Relaxed surfaces of AuPt5Ni25BGe30AsRh (Pm)

Miller indices refer to the conventional cell with roughly a = 10.8 Å, b = 7.0 Å, c = 11.9 Å, beta = 89.8°. A slab's termination, or an adsorbate's site, needn't be the most stable one. Unless it was free, the lattice is the bulk crystal's, which may come from another functional.

A (011) slab (2 As, 2 Au, 2 B, 60 Ge, 50 Ni, 10 Pt and 2 Rh atoms), relaxed in r2SCAN with the first 49 atoms held:
128
Lattice="10.7662 0 0 0.0584 13.7444 0 0 0 25.4821" pbc="T T F"
Ge 9.061 12.393 10.406
Ni 5.34 0.055 11.099
Ni 10.731 0.079 11.136
Ni 7.961 3.434 11.068
Ni 2.643 3.466 11.087
Ni 5.315 6.917 11.125
Ni 2.701 10.41 11.13
Ni 7.998 10.389 11.117
Ni 8.03 0.625 11.436
Ni 5.272 3.993 11.397
Ni 10.706 4.026 11.417
Pt 10.702 6.887 11.351
Ni 2.745 7.481 11.423
Pt 7.987 7.486 11.434
Ni 2.685 0.634 11.496
Ni 5.3 10.976 11.463
Ni 10.782 10.972 11.46
Ge 1.776 5.393 12.221
Ge 6.912 5.366 12.205
Ge 1.132 8.973 12.22
Ge 1.001 2.045 12.253
Ge 6.336 2.01 12.251
Ge 6.288 9.013 12.29
Ge 1.657 12.405 12.304
Ge 6.992 12.381 12.289
Ge 9.018 3.629 13.183
B 9.447 7.019 13.179
Ge 9.061 10.74 13.214
Ge 4.311 0.279 13.256
Ge 9.67 0.291 13.263
Ge 3.714 3.681 13.25
As 4.295 7.19 13.279
Ge 3.7 10.652 13.296
Pt 10.702 5.357 13.95
Ni 2.66 1.699 14.092
Ni 7.944 1.669 14.075
Ni 5.315 5.174 14.086
Pt 8.167 8.517 14.06
Ni 2.708 8.621 14.121
Ni 5.399 12.028 14.108
Ni 10.789 12.072 14.11
Ni 5.289 2.221 14.4
Ni 2.745 5.709 14.435
Pt 7.987 5.72 14.433
Ni 8.088 12.6 14.442
Ni 2.744 12.657 14.421
Rh 10.713 2.315 14.455
Ni 5.329 9.193 14.458
Au 0.066 9.253 14.494
Ge 8.834 0.422 7.168
Ge 8.925 7.022 7.201
As 4.404 10.582 7.31
Ge 3.581 0.261 7.408
Ge 9.707 3.631 7.405
Ge 4.35 3.661 7.355
Ge 3.63 7.087 7.391
B 9.6 10.489 7.811
Au 10.819 12.58 8.035
Pt 10.665 8.709 8.144
Ni 7.975 5.029 8.24
Ni 5.276 8.542 8.244
Pt 8.138 11.924 8.17
Ni 5.267 1.635 8.277
Ni 10.646 1.632 8.26
Ni 2.703 5.056 8.291
Pt 7.988 9.159 8.293
Ni 2.78 11.956 8.261
Rh 10.657 5.724 8.378
Ni 2.803 9.196 8.446
Ni 2.734 2.306 8.477
Ni 8.077 2.303 8.515
Ni 5.233 5.679 8.451
Ni 5.277 12.633 8.477
Ge 6.94 7.055 9.125
Ge 1.62 0.346 9.229
Ge 6.971 0.31 9.194
Ge 0.994 3.659 9.189
Ge 6.319 3.667 9.173
Ge 1.67 7.164 9.159
Ge 6.247 10.615 9.219
Ge 1.138 10.614 9.261
Ge 9.087 5.365 10.228
Ge 4.259 2.024 10.314
Ge 9.663 2.035 10.315
Ge 3.742 5.457 10.297
Ge 4.278 8.923 10.312
Ge 3.726 12.409 10.331
Ge 9.727 9.007 10.418
Ge 1.019 0.275 15.217
Ge 6.374 0.263 15.21
Ge 6.875 3.641 15.201
Ge 1.672 3.757 15.219
Ge 6.986 10.625 15.238
Ge 1.156 7.13 15.309
Ge 6.33 7.226 15.334
Ge 1.752 10.787 15.337
Ge 3.675 2.087 16.334
Ge 4.354 12.399 16.343
Ge 9.007 1.997 16.366
Ge 4.323 5.527 16.376
Ge 9.76 5.677 16.435
Ge 3.713 8.999 16.385
Ge 9.742 12.399 16.363
Ge 9.058 8.981 16.569
Ni 7.911 0.019 17.032
Ni 2.578 0.06 17.026
Ni 5.365 3.484 17.078
Ni 2.636 6.968 17.122
Ni 7.921 6.979 17.144
Ni 0.098 10.406 17.111
Ni 5.446 10.392 17.065
Ni 5.347 0.7 17.226
Pt 0.037 3.509 17.207
Ni 0.018 0.698 17.254
Ni 2.658 4.162 17.272
Pt 7.962 4.184 17.336
Ni 0.085 7.649 17.309
Ni 5.359 7.617 17.342
Ni 8.012 11.048 17.251
Ni 2.693 11.05 17.378
Ge 6.327 12.425 18.144
Ge 1.771 2.044 18.217
Ge 6.994 2.037 18.204
Ge 1.748 9.028 18.191
Ge 7.018 9.039 18.24
Ge 0.986 12.463 18.153
Ge 1.025 5.631 18.275
Ge 6.216 5.62 18.293

A (011) slab (2 As, 2 Au, 2 B, 60 Ge, 50 Ni, 10 Pt and 2 Rh atoms), relaxed in r2SCAN with the first 64 atoms held:
128
Lattice="10.7662 0 0 0.0584 13.7444 0 0 0 25.4821" pbc="T T F"
Ge 8.834 0.422 5.918
Ge 8.925 7.022 5.951
Ge 4.35 3.661 6.105
Ge 3.63 7.087 6.141
As 4.404 10.582 6.06
Ge 3.581 0.261 6.158
Ge 9.707 3.631 6.155
B 9.6 10.489 6.561
Au 10.819 12.58 6.785
Pt 10.665 8.709 6.894
Pt 8.138 11.924 6.92
Ni 5.267 1.635 7.027
Ni 10.646 1.632 7.01
Ni 7.975 5.029 6.99
Ni 2.703 5.056 7.041
Ni 5.276 8.542 6.994
Pt 7.988 9.159 7.043
Ni 2.78 11.956 7.011
Rh 10.657 5.724 7.128
Ni 2.734 2.306 7.227
Ni 5.233 5.679 7.201
Ni 2.803 9.196 7.196
Ni 5.277 12.633 7.227
Ni 8.077 2.303 7.265
Ge 6.971 0.31 7.944
Ge 0.994 3.659 7.939
Ge 6.319 3.667 7.923
Ge 6.94 7.055 7.875
Ge 1.67 7.164 7.909
Ge 1.62 0.346 7.979
Ge 1.138 10.614 8.011
Ge 6.247 10.615 7.969
Ge 9.087 5.365 8.978
Ge 3.742 5.457 9.047
Ge 4.259 2.024 9.064
Ge 9.663 2.035 9.065
Ge 4.278 8.923 9.062
Ge 3.726 12.409 9.081
Ge 9.727 9.007 9.168
Ge 9.061 12.393 9.156
Ni 5.34 0.055 9.849
Ni 7.961 3.434 9.818
Ni 2.643 3.466 9.837
Ni 10.731 0.079 9.886
Ni 5.315 6.917 9.875
Ni 2.701 10.41 9.88
Ni 7.998 10.389 9.867
Ni 5.272 3.993 10.147
Pt 10.702 6.887 10.101
Ni 2.685 0.634 10.246
Ni 8.03 0.625 10.186
Ni 10.706 4.026 10.167
Ni 2.745 7.481 10.173
Pt 7.987 7.486 10.184
Ni 5.3 10.976 10.213
Ni 10.782 10.972 10.21
Ge 1.001 2.045 11.003
Ge 6.336 2.01 11.001
Ge 1.776 5.393 10.971
Ge 6.912 5.366 10.955
Ge 1.132 8.973 10.97
Ge 6.288 9.013 11.04
Ge 6.992 12.381 11.039
Ge 1.657 12.405 11.054
Ge 9.011 3.689 11.937
B 9.451 7.071 11.934
Ge 9.652 0.348 12.03
Ge 4.303 0.359 12.006
Ge 3.731 3.744 12.008
As 4.302 7.241 12.028
Ge 3.694 10.704 12.048
Ge 9.076 10.775 11.97
Pt 10.704 5.414 12.712
Pt 8.164 8.587 12.839
Ni 2.663 1.788 12.879
Ni 7.965 1.754 12.882
Ni 5.325 5.243 12.882
Ni 2.715 8.681 12.893
Ni 5.379 12.102 12.854
Ni 10.77 12.136 12.883
Ni 5.276 2.286 13.143
Ni 2.79 5.761 13.138
Pt 8.012 5.786 13.149
Ni 2.769 12.719 13.127
Rh 10.689 2.37 13.179
Ni 5.292 9.231 13.171
Ni 8.102 12.639 13.172
Au 0.045 9.256 13.255
Ge 6.379 0.316 13.947
Ge 1.026 0.332 13.957
Ge 6.875 3.708 13.96
Ge 1.662 3.819 13.965
Ge 6.959 10.676 13.977
Ge 1.194 7.162 14.066
Ge 6.336 7.277 14.087
Ge 1.736 10.839 14.06
Ge 9.013 2.059 15.134
Ge 3.679 2.156 15.099
Ge 4.319 5.589 15.144
Ge 3.716 9.056 15.14
Ge 4.351 12.461 15.084
Ge 9.738 12.46 15.115
Ge 9.761 5.737 15.187
Ge 9.056 9.046 15.342
Ni 2.579 0.124 15.765
Ni 7.907 0.08 15.771
Ni 5.369 3.549 15.839
Ni 0.102 10.468 15.849
Ni 5.44 10.456 15.816
Ni 2.641 7.03 15.899
Ni 7.925 7.04 15.891
Ni 0.025 0.756 15.999
Ni 5.35 0.76 15.966
Pt 0.039 3.569 15.957
Ni 2.653 4.224 16.025
Ni 0.093 7.71 16.047
Ni 8 11.112 15.986
Pt 7.965 4.246 16.095
Ni 5.363 7.678 16.097
Ni 2.689 11.112 16.102
Ge 1.748 9.096 16.937
Ge 0.991 12.521 16.896
Ge 6.322 12.489 16.891
Ge 1.77 2.103 16.967
Ge 6.992 2.093 16.956
Ge 1.019 5.692 17.035
Ge 7.012 9.105 16.995
Ge 6.223 5.686 17.052

A (011) slab (2 As, 2 Au, 2 B, 60 Ge, 50 Ni, 10 Pt and 2 Rh atoms), relaxed in r2SCAN with the first 64 atoms held:
128
Lattice="10.7662 0 0 0.0584 13.7444 0 0 0 25.4821" pbc="T T F"
Ge 6.216 5.62 5.939
Ge 1.771 2.044 6.016
Ge 6.994 2.037 6.028
Ge 1.025 5.631 5.957
Ge 1.748 9.028 6.041
Ge 7.018 9.039 5.992
Ge 6.327 12.425 6.088
Ge 0.986 12.463 6.079
Pt 7.962 4.184 6.896
Ni 0.085 7.649 6.923
Ni 5.359 7.617 6.89
Ni 2.693 11.05 6.855
Ni 0.018 0.698 6.978
Ni 5.347 0.7 7.006
Pt 0.037 3.509 7.025
Ni 2.658 4.162 6.96
Ni 8.012 11.048 6.981
Ni 2.636 6.968 7.11
Ni 7.921 6.979 7.088
Ni 0.098 10.406 7.122
Ni 7.911 0.019 7.2
Ni 2.578 0.06 7.206
Ni 5.365 3.484 7.155
Ni 5.446 10.392 7.167
Ge 9.058 8.981 7.663
Ge 9.76 5.677 7.797
Ge 3.713 8.999 7.847
Ge 9.007 1.997 7.866
Ge 3.675 2.087 7.898
Ge 4.323 5.527 7.856
Ge 4.354 12.399 7.889
Ge 9.742 12.399 7.869
Ge 1.156 7.13 8.923
Ge 6.33 7.226 8.898
Ge 1.752 10.787 8.895
Ge 1.019 0.275 9.015
Ge 6.374 0.263 9.022
Ge 6.875 3.641 9.031
Ge 1.672 3.757 9.013
Ge 6.986 10.625 8.994
Au 0.066 9.253 9.738
Ni 5.289 2.221 9.832
Rh 10.713 2.315 9.777
Ni 2.745 5.709 9.798
Pt 7.987 5.72 9.799
Ni 5.329 9.193 9.774
Ni 8.088 12.6 9.79
Ni 2.744 12.657 9.811
Ni 2.66 1.699 10.14
Ni 5.315 5.174 10.146
Ni 2.708 8.621 10.111
Ni 5.399 12.028 10.124
Ni 10.789 12.072 10.122
Ni 7.944 1.669 10.157
Pt 8.167 8.517 10.172
Pt 10.702 5.357 10.283
Ge 3.7 10.652 10.937
Ge 4.311 0.279 10.976
Ge 9.67 0.291 10.969
Ge 9.018 3.629 11.049
Ge 3.714 3.681 10.982
As 4.295 7.19 10.953
Ge 9.061 10.74 11.018
B 9.447 7.019 11.054
Ge 1.641 12.332 11.943
Ge 1.015 1.983 11.971
Ge 6.352 1.957 11.98
Ge 1.772 5.339 12.009
Ge 6.915 5.305 12.025
Ge 1.129 8.935 12.016
Ge 6.308 8.96 11.958
Ge 6.987 12.334 11.962
Ni 2.649 0.543 12.79
Ni 8.016 0.568 12.826
Ni 5.291 3.917 12.832
Ni 10.731 3.941 12.821
Pt 10.705 6.845 12.82
Ni 2.709 7.415 12.837
Pt 7.977 7.401 12.818
Ni 5.331 10.9 12.829
Ni 10.776 10.905 12.888
Ni 0.001 0.02 13.063
Ni 5.354 0.002 13.124
Ni 2.613 3.412 13.121
Ni 5.34 6.887 13.072
Ni 2.667 10.371 13.064
Ni 7.995 10.362 13.098
Ni 7.966 3.392 13.151
Ge 9.707 8.936 13.827
Ge 9.109 12.357 13.794
Ge 4.245 1.969 13.904
Ge 9.671 1.974 13.914
Ge 3.765 5.403 13.92
Ge 4.257 8.873 13.918
Ge 3.735 12.344 13.909
Ge 9.121 5.306 14.001
Ge 6.975 0.245 15.043
Ge 1.616 0.28 15.026
Ge 0.998 3.596 15.049
Ge 1.154 10.548 15.013
Ge 6.255 10.548 15.04
Ge 6.323 3.604 15.051
Ge 6.942 6.993 15.12
Ge 1.672 7.097 15.08
Ni 8.081 2.241 15.703
Ni 2.739 2.243 15.753
Ni 5.238 5.613 15.782
Ni 2.812 9.127 15.81
Ni 5.281 12.572 15.756
Ni 5.269 1.574 15.938
Ni 2.714 4.991 15.927
Rh 10.661 5.658 15.865
Ni 10.645 1.57 15.976
Ni 7.983 4.962 15.98
Ni 5.276 8.474 15.985
Pt 7.999 9.095 15.954
Ni 2.793 11.896 15.992
Pt 8.155 11.863 16.032
Pt 10.672 8.633 16.093
Au 0.061 12.517 16.23
B 9.619 10.43 16.41
Ge 3.592 0.205 16.83
Ge 9.705 3.564 16.829
Ge 3.636 7.015 16.845
Ge 4.356 3.595 16.873
As 4.413 10.515 16.935
Ge 8.926 6.953 17.04
Ge 8.834 0.361 17.061

A (011) slab with H2O added as an adsorbate (2 As, 2 Au, 2 B, 60 Ge, 2 H, 50 Ni, 1 O, 10 Pt and 2 Rh atoms), relaxed in r2SCAN with the first 64 atoms held:
131
Lattice="10.7662 0 0 0.0584 13.7444 0 0 0 25.4821" pbc="T T F"
Ge 6.216 5.62 5.939
Ge 1.771 2.044 6.016
Ge 6.994 2.037 6.028
Ge 1.025 5.631 5.957
Ge 1.748 9.028 6.041
Ge 7.018 9.039 5.992
Ge 6.327 12.425 6.088
Ge 0.986 12.463 6.079
Pt 7.962 4.184 6.896
Ni 0.085 7.649 6.923
Ni 5.359 7.617 6.89
Ni 2.693 11.05 6.855
Ni 0.018 0.698 6.978
Ni 5.347 0.7 7.006
Pt 0.037 3.509 7.025
Ni 2.658 4.162 6.96
Ni 8.012 11.048 6.981
Ni 2.636 6.968 7.11
Ni 7.921 6.979 7.088
Ni 0.098 10.406 7.122
Ni 7.911 0.019 7.2
Ni 2.578 0.06 7.206
Ni 5.365 3.484 7.155
Ni 5.446 10.392 7.167
Ge 9.058 8.981 7.663
Ge 9.76 5.677 7.797
Ge 3.713 8.999 7.847
Ge 9.007 1.997 7.866
Ge 3.675 2.087 7.898
Ge 4.323 5.527 7.856
Ge 4.354 12.399 7.889
Ge 9.742 12.399 7.869
Ge 1.156 7.13 8.923
Ge 6.33 7.226 8.898
Ge 1.752 10.787 8.895
Ge 1.019 0.275 9.015
Ge 6.374 0.263 9.022
Ge 6.875 3.641 9.031
Ge 1.672 3.757 9.013
Ge 6.986 10.625 8.994
Au 0.066 9.253 9.738
Ni 5.289 2.221 9.832
Rh 10.713 2.315 9.777
Ni 2.745 5.709 9.798
Pt 7.987 5.72 9.799
Ni 5.329 9.193 9.774
Ni 8.088 12.6 9.79
Ni 2.744 12.657 9.811
Ni 2.66 1.699 10.14
Ni 5.315 5.174 10.146
Ni 2.708 8.621 10.111
Ni 5.399 12.028 10.124
Ni 10.789 12.072 10.122
Ni 7.944 1.669 10.157
Pt 8.167 8.517 10.172
Pt 10.702 5.357 10.283
Ge 3.7 10.652 10.937
Ge 4.311 0.279 10.976
Ge 9.67 0.291 10.969
Ge 9.018 3.629 11.049
Ge 3.714 3.681 10.982
As 4.295 7.19 10.953
Ge 9.061 10.74 11.018
B 9.447 7.019 11.054
Ge 1.639 12.331 11.941
Ge 1.01 1.984 11.968
Ge 6.357 1.954 11.978
Ge 1.767 5.344 12.01
Ge 6.915 5.308 12.023
Ge 1.13 8.941 12.02
Ge 6.309 8.96 11.955
Ge 6.988 12.334 11.955
Ni 2.658 0.552 12.765
Ni 8.018 0.565 12.829
Ni 5.295 3.916 12.834
Ni 10.73 3.945 12.823
Pt 10.702 6.859 12.825
Ni 2.71 7.416 12.831
Pt 7.976 7.404 12.822
Ni 5.328 10.902 12.819
Ni 10.779 10.909 12.881
Ni 0 0.02 13.063
Ni 5.364 0.003 13.12
Ni 2.619 3.413 13.114
Ni 5.341 6.884 13.073
Ni 2.663 10.375 13.081
Ni 7.981 10.369 13.095
Ni 7.963 3.395 13.154
Ge 9.691 8.958 13.84
Ge 9.112 12.349 13.805
Ge 4.246 1.966 13.91
Ge 9.667 1.975 13.909
Ge 3.766 5.403 13.925
Ge 4.254 8.874 13.916
Ge 3.74 12.349 13.9
Ge 9.122 5.311 14.001
Ge 6.98 0.231 15.049
Ge 1.669 0.325 14.986
Ge 1.116 10.532 15.038
Ge 6.274 10.537 15.026
Ge 1.008 3.597 15.05
Ge 6.323 3.596 15.055
Ge 6.945 6.982 15.123
Ge 1.689 7.081 15.072
Ni 8.082 2.227 15.712
Ni 5.287 12.556 15.75
Ni 2.755 2.258 15.772
Ni 5.24 5.609 15.785
Ni 2.806 9.125 15.812
Ni 5.275 1.567 15.942
Ni 2.724 4.989 15.937
Rh 10.665 5.652 15.862
Ni 10.658 1.584 15.961
Ni 7.982 4.956 15.979
Ni 5.278 8.473 15.975
Pt 8.003 9.074 15.961
Pt 8.161 11.842 16.041
Ni 2.794 11.893 15.973
Pt 10.683 8.584 16.071
Au 0.07 12.588 16.077
B 9.575 10.369 16.711
Ge 3.597 0.196 16.844
Ge 9.71 3.563 16.822
Ge 4.377 3.597 16.895
Ge 3.64 7.015 16.859
As 4.413 10.515 16.922
Ge 8.852 0.338 17.048
Ge 8.93 6.944 17.051
O 9.875 10.5 18.293
H 10.768 10.17 18.49
H 9.815 11.438 18.552

A (011) slab with H2O added as an adsorbate (2 As, 2 Au, 2 B, 60 Ge, 2 H, 50 Ni, 1 O, 10 Pt and 2 Rh atoms), relaxed in r2SCAN with the first 64 atoms held:
131
Lattice="10.7662 0 0 0.0584 13.7444 0 0 0 25.4821" pbc="T T F"
Ge 8.834 0.422 5.918
Ge 8.925 7.022 5.951
Ge 4.35 3.661 6.105
Ge 3.63 7.087 6.141
As 4.404 10.582 6.06
Ge 3.581 0.261 6.158
Ge 9.707 3.631 6.155
B 9.6 10.489 6.561
Au 10.819 12.58 6.785
Pt 10.665 8.709 6.894
Pt 8.138 11.924 6.92
Ni 5.267 1.635 7.027
Ni 10.646 1.632 7.01
Ni 7.975 5.029 6.99
Ni 2.703 5.056 7.041
Ni 5.276 8.542 6.994
Pt 7.988 9.159 7.043
Ni 2.78 11.956 7.011
Rh 10.657 5.724 7.128
Ni 2.734 2.306 7.227
Ni 5.233 5.679 7.201
Ni 2.803 9.196 7.196
Ni 5.277 12.633 7.227
Ni 8.077 2.303 7.265
Ge 6.971 0.31 7.944
Ge 0.994 3.659 7.939
Ge 6.319 3.667 7.923
Ge 6.94 7.055 7.875
Ge 1.67 7.164 7.909
Ge 1.62 0.346 7.979
Ge 1.138 10.614 8.011
Ge 6.247 10.615 7.969
Ge 9.087 5.365 8.978
Ge 3.742 5.457 9.047
Ge 4.259 2.024 9.064
Ge 9.663 2.035 9.065
Ge 4.278 8.923 9.062
Ge 3.726 12.409 9.081
Ge 9.727 9.007 9.168
Ge 9.061 12.393 9.156
Ni 5.34 0.055 9.849
Ni 7.961 3.434 9.818
Ni 2.643 3.466 9.837
Ni 10.731 0.079 9.886
Ni 5.315 6.917 9.875
Ni 2.701 10.41 9.88
Ni 7.998 10.389 9.867
Ni 5.272 3.993 10.147
Pt 10.702 6.887 10.101
Ni 2.685 0.634 10.246
Ni 8.03 0.625 10.186
Ni 10.706 4.026 10.167
Ni 2.745 7.481 10.173
Pt 7.987 7.486 10.184
Ni 5.3 10.976 10.213
Ni 10.782 10.972 10.21
Ge 1.001 2.045 11.003
Ge 6.336 2.01 11.001
Ge 1.776 5.393 10.971
Ge 6.912 5.366 10.955
Ge 1.132 8.973 10.97
Ge 6.288 9.013 11.04
Ge 6.992 12.381 11.039
Ge 1.657 12.405 11.054
Ge 9.004 3.684 11.936
B 9.445 7.064 11.924
Ge 9.656 0.344 12.027
Ge 4.306 0.36 12.003
Ge 3.726 3.747 12.011
As 4.296 7.247 12.034
Ge 9.09 10.776 11.965
Ge 3.684 10.709 12.055
Pt 10.697 5.407 12.702
Pt 8.186 8.586 12.832
Ni 7.962 1.748 12.882
Ni 2.664 1.785 12.879
Ni 5.322 5.242 12.881
Ni 2.721 8.692 12.922
Ni 5.374 12.099 12.853
Ni 10.786 12.133 12.89
Ni 5.271 2.291 13.137
Ni 2.79 5.763 13.146
Pt 8.006 5.785 13.146
Ni 2.772 12.726 13.12
Rh 10.685 2.371 13.172
Ni 5.292 9.234 13.172
Ni 8.106 12.642 13.161
Au 0.08 9.303 13.274
Ge 1.02 0.332 13.945
Ge 6.373 0.315 13.949
Ge 6.871 3.707 13.963
Ge 1.657 3.818 13.963
Ge 1.17 7.167 14.039
Ge 6.974 10.679 13.96
Ge 6.338 7.283 14.087
Ge 1.769 10.881 14.162
Ge 8.995 2.065 15.125
Ge 3.677 2.158 15.095
Ge 4.321 5.591 15.147
Ge 4.335 12.447 15.081
Ge 9.724 12.465 15.091
Ge 9.742 5.711 15.172
Ge 3.709 9.058 15.164
Ge 9.035 9.048 15.315
Ni 2.563 0.126 15.747
Ni 7.902 0.083 15.765
Ni 5.363 3.55 15.841
Ni 5.468 10.439 15.768
Pt 0.03 3.56 15.949
Ni 2.617 7.018 15.867
Ni 7.927 7.036 15.892
Ni 0.079 10.472 15.884
Ni 0.006 0.77 15.977
Ni 5.339 0.754 15.965
Ni 2.645 4.228 16.017
Ni 0.035 7.68 16.009
Ni 8.011 11.107 15.982
Pt 7.951 4.237 16.105
Ni 5.368 7.683 16.099
Ni 2.685 11.104 16.256
Ge 1.67 9.011 16.921
Ge 0.912 12.547 16.894
Ge 6.337 12.486 16.885
Ge 1.765 2.097 16.956
Ge 6.979 2.08 16.961
Ge 0.998 5.678 17.032
Ge 7.02 9.107 17.006
Ge 6.222 5.691 17.057
H 4.156 11.957 18.249
O 3.462 11.276 18.292
H 3.942 10.458 18.479

A (011) slab with NH3 added as an adsorbate (2 As, 2 Au, 2 B, 60 Ge, 3 H, 1 N, 50 Ni, 10 Pt and 2 Rh atoms), relaxed in r2SCAN with the first 64 atoms held:
132
Lattice="10.7662 0 0 0.0584 13.7444 0 0 0 25.4821" pbc="T T F"
Ge 6.216 5.62 5.939
Ge 1.771 2.044 6.016
Ge 6.994 2.037 6.028
Ge 1.025 5.631 5.957
Ge 1.748 9.028 6.041
Ge 7.018 9.039 5.992
Ge 6.327 12.425 6.088
Ge 0.986 12.463 6.079
Pt 7.962 4.184 6.896
Ni 0.085 7.649 6.923
Ni 5.359 7.617 6.89
Ni 2.693 11.05 6.855
Ni 0.018 0.698 6.978
Ni 5.347 0.7 7.006
Pt 0.037 3.509 7.025
Ni 2.658 4.162 6.96
Ni 8.012 11.048 6.981
Ni 2.636 6.968 7.11
Ni 7.921 6.979 7.088
Ni 0.098 10.406 7.122
Ni 7.911 0.019 7.2
Ni 2.578 0.06 7.206
Ni 5.365 3.484 7.155
Ni 5.446 10.392 7.167
Ge 9.058 8.981 7.663
Ge 9.76 5.677 7.797
Ge 3.713 8.999 7.847
Ge 9.007 1.997 7.866
Ge 3.675 2.087 7.898
Ge 4.323 5.527 7.856
Ge 4.354 12.399 7.889
Ge 9.742 12.399 7.869
Ge 1.156 7.13 8.923
Ge 6.33 7.226 8.898
Ge 1.752 10.787 8.895
Ge 1.019 0.275 9.015
Ge 6.374 0.263 9.022
Ge 6.875 3.641 9.031
Ge 1.672 3.757 9.013
Ge 6.986 10.625 8.994
Au 0.066 9.253 9.738
Ni 5.289 2.221 9.832
Rh 10.713 2.315 9.777
Ni 2.745 5.709 9.798
Pt 7.987 5.72 9.799
Ni 5.329 9.193 9.774
Ni 8.088 12.6 9.79
Ni 2.744 12.657 9.811
Ni 2.66 1.699 10.14
Ni 5.315 5.174 10.146
Ni 2.708 8.621 10.111
Ni 5.399 12.028 10.124
Ni 10.789 12.072 10.122
Ni 7.944 1.669 10.157
Pt 8.167 8.517 10.172
Pt 10.702 5.357 10.283
Ge 3.7 10.652 10.937
Ge 4.311 0.279 10.976
Ge 9.67 0.291 10.969
Ge 9.018 3.629 11.049
Ge 3.714 3.681 10.982
As 4.295 7.19 10.953
Ge 9.061 10.74 11.018
B 9.447 7.019 11.054
Ge 1.641 12.333 11.941
Ge 1.011 1.982 11.969
Ge 6.356 1.952 11.977
Ge 1.767 5.34 12.01
Ge 6.916 5.308 12.023
Ge 1.131 8.94 12.019
Ge 6.31 8.959 11.955
Ge 6.988 12.331 11.954
Ni 2.656 0.551 12.772
Ni 8.018 0.564 12.824
Ni 5.297 3.914 12.833
Ni 10.73 3.942 12.823
Pt 10.703 6.857 12.822
Ni 2.711 7.413 12.826
Pt 7.976 7.403 12.827
Ni 5.326 10.901 12.819
Ni 10.782 10.909 12.879
Ni -0.001 0.018 13.064
Ni 5.363 0 13.12
Ni 2.619 3.41 13.116
Ni 5.342 6.884 13.072
Ni 2.663 10.375 13.082
Ni 7.98 10.367 13.094
Ni 7.963 3.393 13.152
Ge 9.692 8.958 13.838
Ge 9.112 12.346 13.798
Ge 4.247 1.963 13.91
Ge 9.665 1.973 13.909
Ge 3.769 5.4 13.923
Ge 4.254 8.872 13.912
Ge 3.737 12.349 13.901
Ge 9.123 5.309 14.001
Ge 6.979 0.235 15.044
Ge 1.654 0.309 14.997
Ge 1.006 3.588 15.05
Ge 1.11 10.525 15.04
Ge 6.276 10.533 15.023
Ge 6.325 3.599 15.055
Ge 6.954 6.99 15.132
Ge 1.695 7.07 15.064
Ni 8.08 2.228 15.712
Ni 5.289 12.553 15.746
Ni 2.753 2.249 15.768
Ni 5.243 5.613 15.783
Ni 2.809 9.121 15.806
Ni 5.274 1.567 15.942
Ni 2.725 4.984 15.933
Rh 10.666 5.643 15.863
Ni 10.65 1.572 15.962
Ni 7.984 4.96 15.984
Ni 5.283 8.473 15.972
Pt 8.023 9.09 15.953
Ni 2.791 11.885 15.972
Pt 8.15 11.853 16.027
Pt 10.696 8.566 16.051
Au 0.057 12.561 16.105
B 9.607 10.393 16.733
Ge 3.597 0.19 16.838
Ge 9.71 3.558 16.822
Ge 4.375 3.594 16.89
Ge 3.641 7.015 16.857
As 4.411 10.511 16.92
Ge 8.84 0.337 17.051
Ge 8.94 6.95 17.053
N 9.869 10.453 18.323
H 0.102 10.499 18.524
H 9.419 11.271 18.736
H 9.494 9.61 18.76
